Relaxed structures: Fm-3m Rh(100) on P2/c YTaO4(001)

4 cells of Rh(100) on 1 of YTaO4(001), with [01-1] along [100]; the film is strained by +1.2% and −4.8% in the plane and +1.6% along its normal. The learned potential PET-MAD placed the film on the substrate, for up to three pairs of terminations. DFT then relaxed up to 6 Å on each side of the interface, with the rest of the substrate held and the rest of the film rigid, and the same atoms of each slab alone.

The interface (28 O, 28 Rh, 7 Ta and 7 Y atoms), relaxed in r2SCAN+rVV10:
70
Lattice="5.1082 0 0 0 5.4317 0 0 0 44.8" pbc="T T F"
O 0.202 2.719 6.882
O 3.307 0.319 7.053
Ta 4.409 1.507 7.93
Y 1.83 4.14 7.972
O 0.621 0.375 8.681
O 3.093 2.471 9.022
O 0.446 2.992 9.492
O 3.041 5.033 9.747
Y 1.645 1.291 10.572
Ta 4.214 3.819 10.584
O 0.248 5.043 11.39
O 2.868 3.033 11.798
O 0.135 2.419 12.009
O 2.726 0.444 12.425
Ta 3.907 1.658 13.218
Y 1.353 4.16 13.218
O 5.089 0.444 14.01
O 2.576 2.378 14.493
O 4.938 3.053 14.572
O 2.425 4.988 15.054
Y 1.053 1.271 15.847
Ta 3.607 3.774 15.847
O 4.788 4.988 16.64
O 2.275 3.053 17.122
O 4.637 2.378 17.201
O 2.124 0.444 17.683
Ta 3.306 1.658 18.476
Y 0.752 4.16 18.476
O 4.488 0.444 19.269
O 1.968 2.413 19.704
O 4.346 3.03 19.878
O 1.837 5.03 20.321
Y 0.452 1.302 21.123
Ta 2.997 3.802 21.098
O 4.174 5.021 21.892
O 1.679 2.999 22.257
O 4.097 2.434 22.646
O 1.453 0.498 23.041
Y 0.235 4.188 23.723
Ta 2.749 1.622 23.795
O 3.867 0.239 24.442
O 1.937 3.063 24.787
Rh 3.27 0.327 26.391
Rh 3.333 3.014 26.38
Rh 0.735 0.294 26.523
Rh 0.709 3.01 26.475
Rh 4.553 1.675 28.326
Rh 2.013 4.392 28.341
Rh 4.563 4.357 28.33
Rh 2.014 1.646 28.352
Rh 0.732 0.302 30.253
Rh 3.289 0.296 30.257
Rh 0.726 3.02 30.265
Rh 3.28 3.015 30.251
Rh 2.004 1.658 32.181
Rh 4.558 1.658 32.181
Rh 2.004 4.373 32.181
Rh 4.558 4.373 32.181
Rh 0.728 0.3 34.104
Rh 3.282 0.3 34.104
Rh 0.728 3.016 34.104
Rh 3.282 3.016 34.104
Rh 2.006 1.655 36.018
Rh 4.56 1.655 36.018
Rh 2.006 4.371 36.018
Rh 4.56 4.371 36.018
Rh 0.733 0.297 37.879
Rh 3.287 0.297 37.879
Rh 0.733 3.013 37.879
Rh 3.287 3.013 37.879

The slab of P2/c YTaO4(001) alone (28 O, 7 Ta and 7 Y atoms), relaxed in r2SCAN+rVV10:
42
Lattice="5.1082 0 0 0 5.4317 0 0 0 32" pbc="T T F"
O 0.202 2.719 7.035
O 3.307 0.319 7.206
Ta 4.409 1.507 8.082
Y 1.83 4.14 8.125
O 0.621 0.375 8.834
O 3.093 2.471 9.174
O 0.446 2.992 9.645
O 3.041 5.033 9.899
Y 1.645 1.291 10.725
Ta 4.214 3.819 10.736
O 0.248 5.043 11.543
O 2.868 3.033 11.95
O 0.135 2.419 12.161
O 2.726 0.444 12.578
Ta 3.907 1.658 13.37
Y 1.353 4.16 13.37
O 5.089 0.444 14.163
O 2.576 2.378 14.645
O 4.938 3.053 14.725
O 2.425 4.988 15.207
Y 1.053 1.271 15.999
Ta 3.607 3.774 15.999
O 4.788 4.988 16.792
O 2.275 3.053 17.274
O 4.637 2.378 17.354
O 2.124 0.444 17.836
Ta 3.306 1.658 18.629
Y 0.752 4.16 18.629
O 4.488 0.444 19.421
O 1.969 2.416 19.846
O 4.346 3.036 20.045
O 1.854 5.035 20.458
Y 0.455 1.288 21.272
Ta 2.997 3.806 21.261
O 4.159 5.035 22.101
O 1.662 2.973 22.363
O 4.122 2.473 22.806
O 1.474 0.363 23.159
Ta 2.792 1.513 23.895
Y 0.266 4.14 23.884
O 3.905 0.335 24.773
O 1.905 2.715 24.956

The strained slab of Fm-3m Rh(100) alone (28 Rh atoms), relaxed in r2SCAN+rVV10:
28
Lattice="5.1082 0 0 0 5.4317 0 0 0 25.6" pbc="T T F"
Rh 0.807 0.255 7.102
Rh 3.361 0.253 7.102
Rh 0.807 2.97 7.102
Rh 3.362 2.97 7.101
Rh 2.081 1.612 8.963
Rh 4.635 1.611 8.964
Rh 2.081 4.328 8.964
Rh 4.635 4.327 8.964
Rh 0.802 0.255 10.88
Rh 3.357 0.256 10.879
Rh 0.803 2.971 10.88
Rh 3.357 2.971 10.879
Rh 2.079 1.615 12.801
Rh 4.633 1.615 12.801
Rh 2.079 4.331 12.801
Rh 4.633 4.331 12.801
Rh 0.803 0.257 14.724
Rh 3.357 0.257 14.724
Rh 0.803 2.973 14.724
Rh 3.357 2.973 14.724
Rh 2.081 1.613 16.638
Rh 4.635 1.613 16.638
Rh 2.081 4.328 16.638
Rh 4.635 4.328 16.638
Rh 0.808 0.254 18.499
Rh 3.362 0.254 18.499
Rh 0.808 2.97 18.499
Rh 3.362 2.97 18.499
